Relaxed structures from a DFT study of SnH4 adsorbed on hydroxylated α-Al2O3(0001), with 15.3 bridging OH per nm²

They can include metastable forms and reference structures, such as a clean host or a free molecule. Learned potentials proposed many of the starting structures, and made any amorphous part.

A slab (Al49H25O84Sn), relaxed in r2SCAN+rVV10 with the first 35 atoms held:
159
Lattice="12.5758 0 0 -6.2879 10.891 0 0 0 24" pbc="T T F"
Al 0.001 0 5
Al 8.085 1.556 5
Al 3.594 3.112 5
Al -0.897 4.668 5
Al 7.187 6.224 5
Al 2.696 7.78 5
Al -1.796 9.335 5
O 11.002 0.59 5.137
O 1.299 1.069 5.137
O 3.871 1.453 5.137
O 6.511 2.146 5.137
O 9.383 2.625 5.137
O -0.621 3.009 5.137
O 2.019 3.702 5.137
O 4.892 4.181 5.137
O 7.464 4.565 5.137
O -2.472 5.258 5.137
O 0.401 5.737 5.137
O 2.972 6.121 5.137
O 5.612 6.814 5.137
O -4.091 7.293 5.137
O -1.519 7.677 5.137
O 1.121 8.369 5.137
O 3.994 8.848 5.137
O 6.565 9.233 5.137
O -3.37 9.925 5.137
O -0.498 10.404 5.137
O 2.074 10.789 5.137
Al 5.391 1.038 6.002
Al 0.899 2.594 6.002
Al 8.984 4.149 6.002
Al 4.492 5.705 6.002
Al 0.001 7.261 6.002
Al -4.49 8.817 6.002
Al 3.594 10.373 6.002
Al 2.696 0.519 6.281
Al 10.78 2.075 6.281
Al 6.289 3.631 6.281
Al 1.798 5.187 6.281
Al -2.694 6.743 6.281
Al 5.39 8.299 6.281
Al 0.899 9.854 6.281
O 4.276 0.066 7.281
O 6.789 0.559 7.279
O 9.598 0.933 7.279
O -0.216 1.622 7.28
O 2.298 2.115 7.278
O 5.107 2.489 7.279
O 7.869 3.177 7.281
O 10.382 3.671 7.279
O 0.615 4.045 7.279
O 3.377 4.733 7.28
O 5.891 5.227 7.278
O 8.7 5.6 7.279
O -1.115 6.289 7.281
O 1.399 6.782 7.279
O 4.208 7.156 7.279
O 6.97 7.845 7.28
O -3.092 8.338 7.278
O -0.284 8.712 7.28
O 2.479 9.401 7.28
O 4.992 9.894 7.278
O -4.775 10.268 7.279
Al -0.897 4.666 8.149
Al 0.001 -0.001 8.151
Al 8.086 1.555 8.152
Al 3.595 3.11 8.151
Al 7.187 6.222 8.151
Al 2.696 7.778 8.151
Al -1.796 9.334 8.151
Al 5.388 1.038 8.612
Al 0.897 2.594 8.611
Al 8.98 4.151 8.612
Al 4.489 5.706 8.611
Al -0.003 7.262 8.611
Al -4.494 8.818 8.611
Al 3.591 10.373 8.612
O 8.36 0.121 9.464
O 11.185 0.478 9.468
O 1.112 0.965 9.466
O 3.869 1.676 9.464
O 6.694 2.034 9.469
O 9.196 2.521 9.467
O -0.625 3.232 9.461
O 2.205 3.589 9.466
O 4.706 4.076 9.466
O 7.462 4.788 9.464
O -2.288 5.147 9.472
O 0.213 5.632 9.468
O 2.971 6.344 9.463
O 5.795 6.701 9.467
O 8.297 7.187 9.464
O -1.523 7.897 9.466
O 1.305 8.257 9.467
O 3.807 8.744 9.466
O 6.563 9.456 9.464
O -3.186 9.814 9.466
O -0.684 10.298 9.466
Al 2.696 0.517 10.387
Al 10.779 2.073 10.387
Al 6.29 3.629 10.388
Al 1.801 5.185 10.386
Al -2.699 6.742 10.388
Al 5.391 8.297 10.387
Al 0.9 9.853 10.388
Al 12.553 0.02 10.722
Al 8.062 1.576 10.724
Al 3.572 3.132 10.722
Al -0.916 4.684 10.718
Al 7.163 6.243 10.721
Al 2.674 7.8 10.722
Al -1.818 9.356 10.723
O 6.936 0.443 11.608
O 9.604 1.101 11.569
O -0.424 1.543 11.627
O 2.447 2 11.611
H 0.33 2.156 11.645
O 5.113 2.655 11.569
O 7.662 3.097 11.63
O -2.043 3.559 11.611
O 0.627 4.206 11.556
O 3.17 4.653 11.629
O 6.04 5.111 11.611
O 8.706 5.771 11.57
O -1.308 6.212 11.637
O 1.545 6.667 11.605
H -0.558 6.834 11.62
O 4.214 7.322 11.568
O 6.763 7.765 11.627
O -2.954 8.227 11.595
H 7.516 8.381 11.644
O -0.276 8.875 11.562
O 2.271 9.319 11.629
O 5.14 9.779 11.61
O -4.77 10.437 11.57
O -2.22 10.876 11.63
H 4.822 0.598 11.652
H 8.415 3.712 11.652
H 3.923 5.268 11.652
H 3.024 9.935 11.653
H 7.321 0.157 12.44
H 2.845 1.714 12.437
H -1.65 3.275 12.439
H 6.435 4.828 12.439
H 1.924 6.386 12.441
H 5.535 9.494 12.437
H 9.773 1.356 12.475
H 5.28 2.914 12.474
H 0.805 4.41 12.473
H 8.854 6.039 12.478
H 4.381 7.577 12.474
H -2.633 7.974 12.463
H -0.1 9.098 12.476
H -4.609 10.703 12.474
H -0.826 4.543 14.147
H -0.114 7.28 14.14
H -2.839 6.548 14.206
Sn -1.246 6.115 14.655
H -1.233 6.102 16.376

A slab (Al49H25O84Sn), relaxed in r2SCAN+rVV10 with the first 35 atoms held:
159
Lattice="12.5758 0 0 -6.2879 10.891 0 0 0 24" pbc="T T F"
Al 0.001 0 5
Al 8.085 1.556 5
Al 3.594 3.112 5
Al -0.897 4.668 5
Al 7.187 6.224 5
Al 2.696 7.78 5
Al -1.796 9.335 5
O 11.002 0.59 5.137
O 1.299 1.069 5.137
O 3.871 1.453 5.137
O 6.511 2.146 5.137
O 9.383 2.625 5.137
O -0.621 3.009 5.137
O 2.019 3.702 5.137
O 4.892 4.181 5.137
O 7.464 4.565 5.137
O -2.472 5.258 5.137
O 0.401 5.737 5.137
O 2.972 6.121 5.137
O 5.612 6.814 5.137
O -4.091 7.293 5.137
O -1.519 7.677 5.137
O 1.121 8.369 5.137
O 3.994 8.848 5.137
O 6.565 9.233 5.137
O -3.37 9.925 5.137
O -0.498 10.404 5.137
O 2.074 10.789 5.137
Al 5.391 1.038 6.002
Al 0.899 2.594 6.002
Al 8.984 4.149 6.002
Al 4.492 5.705 6.002
Al 0.001 7.261 6.002
Al -4.49 8.817 6.002
Al 3.594 10.373 6.002
Al 2.696 0.519 6.28
Al 10.78 2.075 6.28
Al 6.289 3.631 6.28
Al 1.797 5.187 6.28
Al -2.694 6.743 6.281
Al 5.391 8.299 6.281
Al 0.899 9.854 6.28
O 4.275 0.066 7.28
O 6.788 0.559 7.278
O 9.597 0.933 7.278
O -0.216 1.621 7.28
O 2.297 2.115 7.277
O 5.106 2.488 7.279
O 7.868 3.177 7.28
O 10.382 3.671 7.278
O 0.614 4.045 7.278
O 3.377 4.733 7.279
O 5.891 5.227 7.278
O 8.699 5.601 7.279
O -1.114 6.289 7.28
O 1.399 6.783 7.277
O 4.208 7.156 7.278
O 6.971 7.845 7.28
O -3.092 8.339 7.278
O -0.283 8.713 7.278
O 2.479 9.4 7.28
O 4.992 9.895 7.277
O -4.774 10.268 7.279
Al 3.594 3.111 8.149
Al -1.795 9.334 8.149
Al 8.086 1.554 8.151
Al -0.897 4.666 8.151
Al 7.188 6.222 8.151
Al 2.697 7.778 8.151
Al -6.287 10.89 8.15
Al 5.388 1.039 8.61
Al 0.895 2.594 8.611
Al 8.98 4.15 8.612
Al 4.489 5.706 8.612
Al -0.001 7.261 8.611
Al -4.493 8.819 8.612
Al 3.591 10.373 8.612
O 8.359 0.12 9.462
O 11.185 0.478 9.467
O 1.111 0.964 9.464
O 3.868 1.674 9.465
O 6.694 2.034 9.467
O 9.196 2.52 9.466
O -0.623 3.232 9.463
O 2.204 3.591 9.463
O 4.706 4.075 9.464
O 7.462 4.789 9.463
O -2.289 5.146 9.467
O 0.213 5.632 9.465
O 2.971 6.344 9.462
O 5.797 6.701 9.467
O 8.299 7.189 9.466
O -1.522 7.9 9.46
O 1.306 8.257 9.465
O 3.808 8.743 9.465
O 6.563 9.456 9.462
O -3.185 9.815 9.472
O -0.686 10.3 9.467
Al 2.692 0.52 10.388
Al 10.78 2.074 10.387
Al 6.29 3.629 10.387
Al 1.798 5.185 10.386
Al -2.694 6.741 10.385
Al 5.392 8.297 10.387
Al 0.902 9.852 10.386
Al 12.553 0.02 10.721
Al 8.063 1.575 10.723
Al 3.572 3.133 10.718
Al -0.921 4.688 10.722
Al 7.164 6.243 10.723
Al 2.674 7.799 10.722
Al -1.813 9.351 10.717
O 6.934 0.443 11.606
H 4.836 0.607 11.621
O 9.604 1.098 11.566
O -0.422 1.542 11.627
O 2.439 2.002 11.596
H 0.332 2.155 11.645
O 5.112 2.653 11.564
O 7.662 3.096 11.628
O -2.046 3.555 11.609
O 0.621 4.212 11.567
O 3.17 4.651 11.627
O 6.039 5.11 11.609
O 8.706 5.769 11.567
O -1.321 6.21 11.626
O 1.548 6.666 11.608
H -0.566 6.823 11.646
O 4.215 7.322 11.567
O 6.764 7.765 11.628
O -2.94 8.226 11.611
H 7.518 8.378 11.65
O -0.273 8.874 11.56
O 2.273 9.32 11.626
O 5.142 9.778 11.61
H 3.025 9.936 11.649
O -4.766 10.436 11.563
O -2.205 10.878 11.639
H 8.416 3.709 11.65
H 3.923 5.267 11.65
H 7.31 0.16 12.442
H -1.653 3.27 12.436
H 6.429 4.824 12.438
H 1.942 6.383 12.437
H -2.543 7.927 12.433
H 5.535 9.493 12.438
H 9.771 1.349 12.474
H 2.798 1.764 12.454
H 5.268 2.902 12.474
H 0.79 4.467 12.473
H 8.872 6.025 12.474
H 4.382 7.577 12.473
H -0.103 9.117 12.471
H -4.61 10.67 12.478
H 3.896 1.547 14.162
H -3.472 9.823 14.191
H -0.667 10.196 14.163
Sn -2.173 10.82 14.667
H -2.142 10.85 16.388

A slab (Al49H25O84Sn), relaxed in r2SCAN+rVV10 with the first 35 atoms held:
159
Lattice="12.5758 0 0 -6.2879 10.891 0 0 0 24" pbc="T T F"
Al 0.001 0 5
Al 8.085 1.556 5
Al 3.594 3.112 5
Al -0.897 4.668 5
Al 7.187 6.224 5
Al 2.696 7.78 5
Al -1.796 9.335 5
O 11.002 0.59 5.137
O 1.299 1.069 5.137
O 3.871 1.453 5.137
O 6.511 2.146 5.137
O 9.383 2.625 5.137
O -0.621 3.009 5.137
O 2.019 3.702 5.137
O 4.892 4.181 5.137
O 7.464 4.565 5.137
O -2.472 5.258 5.137
O 0.401 5.737 5.137
O 2.972 6.121 5.137
O 5.612 6.814 5.137
O -4.091 7.293 5.137
O -1.519 7.677 5.137
O 1.121 8.369 5.137
O 3.994 8.848 5.137
O 6.565 9.233 5.137
O -3.37 9.925 5.137
O -0.498 10.404 5.137
O 2.074 10.789 5.137
Al 5.391 1.038 6.002
Al 0.899 2.594 6.002
Al 8.984 4.149 6.002
Al 4.492 5.705 6.002
Al 0.001 7.261 6.002
Al -4.49 8.817 6.002
Al 3.594 10.373 6.002
Al 2.696 0.519 6.281
Al 10.78 2.075 6.281
Al 6.289 3.631 6.281
Al 1.797 5.187 6.281
Al -2.694 6.743 6.281
Al 5.391 8.299 6.281
Al 0.899 9.854 6.28
O 4.275 0.066 7.281
O 6.789 0.559 7.278
O 9.597 0.933 7.279
O -0.216 1.621 7.281
O 2.297 2.115 7.278
O 5.106 2.489 7.278
O 7.869 3.177 7.28
O 10.382 3.671 7.278
O 0.615 4.045 7.279
O 3.377 4.733 7.28
O 5.891 5.227 7.278
O 8.7 5.601 7.279
O -1.114 6.289 7.281
O 1.399 6.783 7.279
O 4.208 7.157 7.279
O 6.97 7.845 7.28
O -3.092 8.339 7.278
O -0.283 8.712 7.28
O 2.478 9.401 7.28
O 4.992 9.894 7.278
O -4.775 10.268 7.279
Al 2.696 7.778 8.149
Al 8.085 1.555 8.15
Al 3.594 3.11 8.151
Al -0.897 4.667 8.151
Al 7.188 6.222 8.151
Al -1.795 9.334 8.151
Al -6.287 10.89 8.151
Al 5.387 1.039 8.611
Al 0.896 2.594 8.612
Al 8.981 4.15 8.612
Al 4.49 5.705 8.611
Al -0.002 7.263 8.612
Al -4.494 8.817 8.612
Al 3.591 10.374 8.611
O 8.359 0.118 9.466
O 11.185 0.478 9.468
O 1.112 0.964 9.466
O 3.868 1.677 9.464
O 6.695 2.035 9.465
O 9.197 2.519 9.466
O -0.623 3.233 9.464
O 2.203 3.59 9.468
O 4.705 4.076 9.466
O 7.462 4.788 9.463
O -2.288 5.145 9.468
O 0.214 5.633 9.467
O 2.969 6.344 9.461
O 5.797 6.701 9.466
O 8.299 7.188 9.466
O -1.522 7.9 9.463
O 1.306 8.259 9.473
O 3.806 8.744 9.467
O 6.563 9.456 9.463
O -3.187 9.813 9.468
O -0.685 10.299 9.466
Al 2.696 0.518 10.387
Al 10.781 2.073 10.388
Al 6.289 3.629 10.387
Al 1.797 5.185 10.386
Al -2.693 6.741 10.387
Al 5.393 8.296 10.387
Al 0.896 9.855 10.39
Al 12.554 0.019 10.723
Al 8.062 1.577 10.72
Al 3.571 3.132 10.723
Al -0.921 4.687 10.723
Al 7.165 6.244 10.722
Al 2.678 7.795 10.717
Al -1.82 9.355 10.721
O 6.932 0.446 11.599
H 4.822 0.6 11.646
O 9.603 1.097 11.565
O -0.423 1.54 11.629
O 2.446 2 11.61
O 5.112 2.656 11.568
O 7.661 3.096 11.628
O -2.046 3.554 11.609
O 0.621 4.213 11.568
O 3.17 4.655 11.627
O 6.04 5.111 11.609
H 3.924 5.269 11.647
O 8.706 5.767 11.568
O -1.321 6.209 11.629
O 1.552 6.67 11.613
O 4.218 7.318 11.56
O 6.763 7.765 11.627
O -2.942 8.223 11.61
O -0.276 8.881 11.566
O 2.286 9.322 11.638
O 5.137 9.779 11.607
H 3.037 9.943 11.621
O -4.769 10.434 11.567
O -2.219 10.877 11.628
H 0.33 2.154 11.652
H 8.414 3.711 11.651
H -0.568 6.823 11.651
H 7.515 8.381 11.651
H 2.84 1.714 12.437
H -1.657 3.269 12.439
H 6.433 4.828 12.438
H 1.949 6.372 12.434
H -2.55 7.938 12.439
H 5.513 9.494 12.443
H 7.29 0.207 12.457
H 9.762 1.343 12.476
H 5.279 2.916 12.473
H 0.787 4.469 12.475
H 8.873 6.023 12.474
H 4.384 7.566 12.47
H -0.122 9.115 12.48
H -4.601 10.686 12.474
H 1 8.293 14.184
H 3.816 8.599 14.162
H 2.142 10.878 14.163
Sn 2.323 9.255 14.664
H 2.348 9.276 16.385
